Relaxed structures: R-3m TlBiTe2(10-11) on P21/c ZnAs2(010)

2 cells of TlBiTe2(10-11) on 1 of ZnAs2(010), with [01-1-1] along [001]; the film is strained by +4.6% and −3.8% in the plane and +0.2% along its normal. The learned potential PET-MAD placed the film on the substrate, for up to three pairs of terminations. DFT then relaxed up to 6 Å on each side of the interface, with the rest of the substrate held and the rest of the film rigid, and the same atoms of each slab alone.

The interface (48 As, 12 Bi, 24 Te, 12 Tl and 24 Zn atoms), relaxed in r2SCAN+rVV10:
120
Lattice="7.9776 0 0 -1.9976 9.0437 0 0 0 60.48" pbc="T T F"
As 7.135 2.181 7.039
As 2.816 2.273 6.99
As 0.96 3.699 7.716
Zn 4.984 3.024 7.871
As 2.988 0.725 8.868
As 7.011 0.692 8.973
Zn -0.957 8.571 9.437
Zn 2.973 8.605 9.384
Zn 1.009 3.545 10.136
As 4.984 3.462 10.353
As 2.959 2.175 10.863
As 7.024 2.215 10.902
As -1.022 6.784 11.017
As 3.027 6.847 11.032
As 1.02 5.53 11.535
Zn 4.974 5.451 11.728
Zn 6.98 0.737 12.845
As -1 8.435 12.813
Zn 2.991 0.737 12.854
As 2.989 8.435 12.885
Zn 0.99 5.524 13.99
As 4.995 5.555 14.188
As 2.977 6.844 14.704
As -0.981 6.885 14.677
As 3.003 2.2 14.82
As 6.961 2.159 14.847
As 0.985 3.489 15.336
Zn 4.99 3.52 15.533
As 2.991 0.608 16.638
As 6.98 0.608 16.711
Zn -1 8.307 16.679
Zn 2.988 8.307 16.67
Zn 1.001 3.52 17.816
As 4.974 3.489 18.013
As 2.972 2.159 18.502
As 6.992 2.2 18.53
As -1.012 6.844 18.645
As 3.008 6.885 18.673
As 1.006 5.555 19.162
Zn 4.979 5.524 19.359
Zn 2.991 0.737 20.505
Zn 6.98 0.737 20.496
As -1 8.435 20.464
As 2.989 8.435 20.537
Zn 0.99 5.524 21.642
As 4.995 5.555 21.839
As -0.981 6.885 22.328
As 2.977 6.844 22.355
As 3.003 2.2 22.471
As 6.961 2.159 22.498
As 0.985 3.489 22.987
Zn 4.99 3.52 23.185
As 2.991 0.608 24.29
Zn -1 8.307 24.33
Zn 2.988 8.307 24.321
As 6.98 0.608 24.362
Zn 1.052 3.552 25.466
As 4.934 3.489 25.647
As 6.998 2.282 26.124
As 2.969 2.138 26.196
As -1.021 6.76 26.227
As 3.028 6.834 26.273
As 1.014 5.549 26.858
Zn 4.98 5.473 27.046
Zn 7.017 0.632 27.844
As -1.016 8.344 28.042
As 3.032 8.445 28.077
Zn 2.986 0.616 28.174
Zn 0.884 5.84 29.361
As 5.033 5.36 29.495
As 3.112 6.829 29.849
As -1.181 6.999 30.07
Tl -0.314 1.802 30.35
Te 2.766 0.836 30.869
Te 0.993 4.287 31.493
Bi 3.755 3.368 32.176
Bi 2.861 7.893 32.478
Te 6.252 1.391 33.225
Te 5.106 6.051 33.406
Tl -0.929 8.768 33.681
Tl -0.148 4.512 34.449
Te 2.617 2.717 34.963
Te 1.515 7.257 35.35
Bi 4.936 0.834 36.184
Bi 3.937 5.356 36.184
Te 6.299 3.597 37.176
Te 5.3 8.118 37.176
Tl 1.001 2.051 38.119
Tl 0.002 6.573 38.119
Te 3.692 0.54 39.077
Te 2.693 5.062 39.077
Bi 5.05 3.28 40.062
Bi 4.051 7.802 40.062
Te 7.411 1.521 41.054
Te 6.412 6.043 41.054
Tl 1.115 4.497 41.997
Tl 0.116 9.019 41.997
Te 3.806 2.986 42.955
Te 2.807 7.508 42.955
Bi 6.163 1.205 43.941
Bi 5.164 5.727 43.941
Te -0.452 3.967 44.933
Te -1.451 8.489 44.933
Tl 2.228 2.422 45.876
Tl 1.229 6.944 45.876
Te 4.919 0.911 46.834
Te 3.92 5.433 46.834
Bi 6.277 3.651 47.819
Bi 5.278 8.173 47.819
Te 0.737 1.786 48.795
Te -0.27 6.322 48.779
Tl 3.507 0.223 49.839
Tl 2.486 4.789 49.905
Te 5.157 3.166 50.707
Te 4.157 7.622 50.678
Bi 6.637 6.014 51.502
Bi -0.209 1.416 51.594
Te -0.044 8.602 52.645
Te 0.918 3.96 52.701
Tl 3.542 2.334 53.468

The strained slab of R-3m TlBiTe2(10-11) alone (12 Bi, 24 Te and 12 Tl atoms), relaxed in r2SCAN+rVV10:
48
Lattice="7.9776 0 0 -1.9976 9.0437 0 0 0 36" pbc="T T F"
Tl -0.284 2.14 6.583
Te 2.326 0.485 7.275
Te 1.29 4.915 7.344
Bi 3.438 3 8.422
Bi 2.573 7.442 8.518
Te 6.012 1.278 9.288
Te 5.032 5.844 9.302
Tl -1.257 8.717 10.049
Tl -0.288 4.212 10.136
Te 2.487 2.689 11.232
Te 1.494 7.205 11.248
Bi 4.933 0.801 12.182
Bi 3.934 5.322 12.182
Te 6.296 3.563 13.174
Te 5.297 8.085 13.174
Tl 0.999 2.018 14.117
Tl 0 6.539 14.117
Te 3.69 0.506 15.075
Te 2.691 5.028 15.075
Bi 5.047 3.247 16.06
Bi 4.048 7.769 16.06
Te 7.409 1.488 17.052
Te 6.41 6.01 17.052
Tl 1.112 4.464 17.995
Tl 0.114 8.986 17.995
Te 3.804 2.953 18.953
Te 2.805 7.475 18.953
Bi 6.16 1.171 19.939
Bi 5.161 5.693 19.939
Te -0.455 3.934 20.931
Te -1.454 8.456 20.931
Tl 2.225 2.388 21.874
Tl 1.226 6.91 21.874
Te 4.916 0.877 22.832
Te 3.917 5.399 22.832
Bi 6.274 3.618 23.817
Bi 5.275 8.14 23.817
Te 0.734 1.753 24.793
Te -0.273 6.289 24.777
Tl 3.505 0.189 25.837
Tl 2.483 4.755 25.903
Te 5.154 3.132 26.705
Te 4.155 7.589 26.675
Bi 6.634 5.981 27.5
Bi -0.212 1.382 27.592
Te -0.047 8.569 28.643
Te 0.916 3.927 28.699
Tl 3.54 2.301 29.465

The interface (48 As, 12 Bi, 24 Te, 12 Tl and 24 Zn atoms), relaxed in r2SCAN+rVV10:
120
Lattice="7.9776 0 0 -1.9976 9.0437 0 0 0 60.48" pbc="T T F"
As 2.816 2.273 7.116
As 7.135 2.181 7.165
As 0.96 3.699 7.841
Zn 4.984 3.024 7.997
As 2.988 0.725 8.994
As 7.011 0.692 9.099
Zn 2.973 8.605 9.509
Zn -0.957 8.571 9.563
Zn 1.009 3.545 10.262
As 4.984 3.462 10.478
As 2.959 2.175 10.989
As 7.024 2.215 11.028
As -1.022 6.784 11.143
As 3.027 6.847 11.157
As 1.02 5.53 11.661
Zn 4.974 5.451 11.854
As -1 8.435 12.939
Zn 2.991 0.737 12.979
Zn 6.98 0.737 12.97
As 2.989 8.435 13.011
Zn 0.99 5.524 14.116
As 4.995 5.555 14.313
As 2.977 6.844 14.83
As -0.981 6.885 14.802
As 3.003 2.2 14.945
As 6.961 2.159 14.973
As 0.985 3.489 15.462
Zn 4.99 3.52 15.659
As 2.991 0.608 16.764
As 6.98 0.608 16.837
Zn -1 8.307 16.805
Zn 2.988 8.307 16.796
Zn 1.001 3.52 17.942
As 4.974 3.489 18.139
As 2.972 2.159 18.628
As 6.992 2.2 18.655
As -1.012 6.844 18.771
As 3.008 6.885 18.798
As 1.006 5.555 19.287
Zn 4.979 5.524 19.485
Zn 2.991 0.737 20.63
Zn 6.98 0.737 20.621
As -1 8.435 20.59
As 2.989 8.435 20.662
Zn 0.99 5.524 21.767
As 4.995 5.555 21.964
As 2.977 6.844 22.481
As -0.981 6.885 22.454
As 3.003 2.2 22.596
As 6.961 2.159 22.624
As 0.985 3.489 23.113
Zn 4.99 3.52 23.31
As 2.991 0.608 24.415
Zn 2.988 8.307 24.447
As 6.98 0.608 24.488
Zn -1 8.307 24.456
Zn 0.992 3.471 25.579
As 4.978 3.464 25.793
As 2.971 2.146 26.259
As 6.989 2.161 26.389
As -1.05 6.793 26.355
As 2.961 6.984 26.476
As 1.02 5.563 26.808
Zn 4.891 5.536 27.071
As -1.022 8.328 28.206
Zn 2.875 0.792 28.291
Zn 6.924 0.594 28.415
As 2.862 8.439 28.458
Zn 1.339 5.314 29.23
As 4.829 5.46 29.513
Te 1.889 2.737 29.915
As -0.954 6.536 29.869
As 2.993 6.841 30.288
Tl 4.805 2.973 30.943
Bi 7.401 1.252 31.287
Te -0.613 8.043 31.975
Tl 1.144 4.923 32.525
Te 5.232 0.03 33.288
Te 4.151 4.539 33.529
Bi 5.518 7.145 34.44
Bi 6.509 2.441 34.495
Te 0.975 0.856 35.377
Te -0.035 5.461 35.48
Tl 2.66 3.732 36.325
Tl 1.661 8.254 36.325
Te 5.351 2.22 37.282
Te 4.352 6.742 37.282
Bi 7.708 0.439 38.268
Bi 6.709 4.961 38.268
Te 1.093 3.202 39.26
Te 0.094 7.724 39.26
Tl 3.773 1.656 40.203
Tl 2.774 6.178 40.203
Te 6.464 0.145 41.161
Te 5.465 4.667 41.161
Bi -0.156 2.886 42.146
Bi -1.155 7.407 42.146
Te 2.205 1.126 43.138
Te 1.207 5.648 43.138
Tl 3.887 4.103 44.081
Tl 2.888 8.624 44.081
Te 6.578 2.591 45.039
Te 5.579 7.113 45.039
Bi 0.957 0.81 46.025
Bi -0.042 5.332 46.025
Te 2.319 3.573 47.017
Te 1.321 8.095 47.017
Tl 5 2.027 47.96
Tl 4.001 6.549 47.96
Te 7.696 0.356 48.926
Te 6.686 4.907 48.976
Bi 1.109 3.178 49.948
Bi 0.11 7.531 49.895
Te 3.53 1.295 50.84
Te 2.515 5.785 50.773
Tl 5.07 4.319 51.933
Tl 4.349 8.72 51.913
Te -0.081 2.6 52.785
Te -0.824 7.163 52.82
Bi 2.089 0.803 53.37

The strained slab of R-3m TlBiTe2(10-11) alone (12 Bi, 24 Te and 12 Tl atoms), relaxed in r2SCAN+rVV10:
48
Lattice="7.9776 0 0 -1.9976 9.0437 0 0 0 35.84" pbc="T T F"
Bi 6.622 0.428 6.717
Te -0.436 3.098 7.263
Te -1.167 7.7 7.322
Tl 2.317 1.556 8.233
Tl 1.559 5.945 8.211
Te 4.16 4.485 9.249
Te 3.149 9 9.209
Bi 5.554 7.077 10.122
Bi 6.55 2.735 10.186
Te 0.965 0.856 11.141
Te -0.03 5.367 11.075
Tl 2.669 3.709 12.097
Tl 1.67 8.231 12.097
Te 5.36 2.198 13.055
Te 4.361 6.72 13.055
Bi 7.716 0.417 14.041
Bi 6.717 4.939 14.041
Te 1.101 3.179 15.033
Te 0.102 7.701 15.033
Tl 3.781 1.634 15.976
Tl 2.783 6.155 15.976
Te 6.472 0.123 16.933
Te 5.473 4.644 16.933
Bi -0.148 2.863 17.919
Bi -1.146 7.385 17.919
Te 2.214 1.104 18.911
Te 1.215 5.626 18.911
Tl 3.895 4.08 19.854
Tl 2.896 8.602 19.854
Te 6.586 2.569 20.812
Te 5.587 7.091 20.812
Bi 0.965 0.788 21.797
Bi -0.034 5.309 21.797
Te 2.328 3.55 22.789
Te 1.329 8.072 22.789
Tl 5.008 2.005 23.732
Tl 4.009 6.526 23.732
Te 7.705 0.333 24.699
Te 6.695 4.885 24.748
Bi 1.117 3.155 25.72
Bi 0.118 7.508 25.668
Te 2.524 5.763 26.546
Te 3.538 1.272 26.613
Tl 5.078 4.297 27.706
Tl 4.358 8.698 27.686
Te -0.073 2.577 28.557
Te -0.815 7.14 28.593
Bi 2.098 0.78 29.142
